Relaxed surfaces of Y4P3S (I4/mmm)

Miller indices refer to the conventional cell with roughly a = 5.6 Å, c = 11.3 Å. A slab's termination, or an adsorbate's site, needn't be the most stable one. Unless it was free, the lattice is the bulk crystal's, which may come from another functional.

A (001) slab (6 P, 2 S and 8 Y atoms), relaxed in RPBE with the first 8 atoms held:
16
Lattice="5.6806 0 0 0 5.6806 0 0 0 23.8594" pbc="T T F"
P 2.84 0 6.392
P 0 2.84 6.392
Y 0 0 6.53
Y 2.84 2.84 6.548
S 0 0 9.28
Y 2.84 0 9.28
Y 0 2.84 9.28
P 2.84 2.84 9.28
P 2.84 0 12.104
P 0 2.84 12.104
Y 2.84 2.84 12.079
Y 0 0 12.158
Y 2.84 0 14.804
Y 0 2.84 14.804
S 2.84 2.84 15.013
P 0 0 15.097

A (001) slab with N added as an adsorbate (1 N, 6 P, 2 S and 8 Y atoms), relaxed in RPBE with the first 8 atoms held:
17
Lattice="5.6806 0 0 0 5.6806 0 0 0 23.8594" pbc="T T F"
P 2.84 0 6.392
P 0 2.84 6.392
Y 0 0 6.53
Y 2.84 2.84 6.548
S 0 0 9.28
Y 2.84 0 9.28
Y 0 2.84 9.28
P 2.84 2.84 9.28
Y 2.859 2.821 12.103
P 0.017 2.856 12.114
P 2.825 5.663 12.114
Y 5.674 0.007 12.175
S 2.954 2.726 14.89
Y 0.084 3.004 14.962
Y 2.676 5.597 14.962
P 5.528 0.152 15.141
N 0.91 4.77 16.001

A (001) slab with N added as an adsorbate (1 N, 6 P, 2 S and 8 Y atoms), relaxed in RPBE with the first 8 atoms held:
17
Lattice="5.6806 0 0 0 5.6806 0 0 0 23.8594" pbc="T T F"
P 0 0 6.255
S 2.84 2.84 6.338
Y 2.84 0 6.543
Y 0 2.84 6.543
Y 0 0 9.2
P 2.84 0 9.24
P 0 2.84 9.24
Y 2.84 2.84 9.28
Y 2.83 0.002 12.098
Y 0.011 2.82 12.125
P 2.852 2.851 12.067
S 5.667 5.664 12.056
P 0.086 2.735 14.84
Y 2.91 2.996 14.935
P 2.695 0.134 15.029
Y 5.495 5.592 14.969
N 3.686 4.817 16.008

A (001) slab (9 P, 3 S and 12 Y atoms), relaxed in r2SCAN with the first 8 atoms held:
24
Lattice="5.6418 0 0 0 5.6418 0 0 0 29.4382" pbc="T T F"
S 0 0 13.291
Y 2.821 0 13.291
Y 0 2.821 13.291
P 2.821 2.821 13.291
Y 0 0 16.148
P 2.821 0 16.111
P 0 2.821 16.111
Y 2.821 2.821 16.074
P 0 0 7.524
S 2.821 2.821 7.613
Y 2.821 0 7.788
Y 0 2.821 7.788
Y 0 0 10.445
P 2.821 0 10.472
P 0 2.821 10.472
Y 2.821 2.821 10.519
P 0 0 18.932
Y 2.821 0 18.926
Y 0 2.821 18.926
S 2.821 2.821 18.94
Y 0 0 21.658
Y 2.821 2.821 21.681
P 2.821 0 21.79
P 0 2.821 21.79
